Relaxed crystal structures

AlRhF6 (R-3), relaxed in r2SCAN:
{"group": "R-3", "cell": {"a": 4.85, "c": 13.089}, "sites": [["Al", "3a", 0, 0, 0], ["Rh", "3b", 0, 0, 0.5], ["F", "18f", 0.2938, 0.3152, 0.0793]]}

PdAlF5 (C2/c), relaxed in r2SCAN:
{"group": "C2/c", "cell": {"a": 7.243, "b": 7.603, "c": 7.095, "beta": 118.94}, "sites": [["Al", "4a", 0, 0, 0], ["Pd", "4b", 0, 0.5, 0], ["F", "4e", 0, 0.0475, 0.25], ["F", "8f", 0.2894, -0.0231, 0.1462], ["F", "8f", 0.0261, 0.2263, -0.0349]]}

CuAlF4 (P21/c), relaxed in r2SCAN:
{"group": "P2_1/c", "cell": {"a": 6.632, "b": 4.911, "c": 5.03, "beta": 114.42}, "sites": [["Al", "2a", 0, 0, 0], ["Cu", "2b", 0.5, 0, 0], ["F", "4e", -0.0466, 0.2963, 0.1803], ["F", "4e", 0.2906, 0.0749, 0.146]]}

CuF (P3121), relaxed in r2SCAN:
{"group": "P3_121", "cell": {"a": 2.846, "c": 10.39}, "sites": [["Cu", "3a", 0.9011, 0, "1/3"], ["F", "3b", 0.2563, 0, "5/6"]]}

AlRhF6 (R32), relaxed in r2SCAN:
{"group": "R32", "cell": {"a": 4.825, "c": 26.439}, "sites": [["Al", "6c", 0, 0, 0.3722], ["Rh", "6c", 0, 0, 0.1229], ["F", "9d", 0.6108, 0, 0], ["F", "9e", 0.6604, 0, 0.5], ["F", "18f", 0.0387, 0.3493, 0.0785]]}

AlRhF6 (P21/c), relaxed in r2SCAN:
{"group": "P2_1/c", "cell": {"a": 7.148, "b": 4.85, "c": 5.142, "beta": 96.21}, "sites": [["Al", "2a", 0, 0, 0], ["Rh", "2b", 0.5, 0, 0], ["F", "4e", -0.0553, 0.225, -0.2817], ["F", "4e", 0.5847, 0.3446, -0.1538], ["F", "4e", 0.2394, 0.128, 0.0268]]}

AlIrF6 (P21/c), relaxed in r2SCAN:
{"group": "P2_1/c", "cell": {"a": 7.216, "b": 4.887, "c": 5.14, "beta": 97.22}, "sites": [["Al", "2a", 0, 0, 0], ["Ir", "2b", 0.5, 0, 0], ["F", "4e", -0.0531, 0.2297, -0.2791], ["F", "4e", 0.5911, 0.3479, -0.146], ["F", "4e", 0.2385, 0.1233, 0.0359]]}

AlRuF6 (P21/c), relaxed in r2SCAN:
{"group": "P2_1/c", "cell": {"a": 7.206, "b": 4.895, "c": 5.173, "beta": 95.16}, "sites": [["Al", "2a", 0, 0, 0], ["Ru", "2b", 0.5, 0, 0], ["F", "4e", -0.0534, 0.2339, -0.2719], ["F", "4e", 0.5819, 0.3412, -0.1511], ["F", "4e", 0.2377, 0.1225, 0.0255]]}

AlRhF6 (Imma), relaxed in r2SCAN:
{"group": "Imma", "cell": {"a": 7.117, "b": 6.968, "c": 9.981}, "sites": [["Al", "4a", 0, 0, 0], ["Rh", "4c", 0.25, 0.25, 0.25], ["F", "4e", 0, 0.25, -0.0439], ["F", "4e", 0, 0.25, 0.3363], ["F", "16j", 0.1805, 0.0427, 0.1236]]}
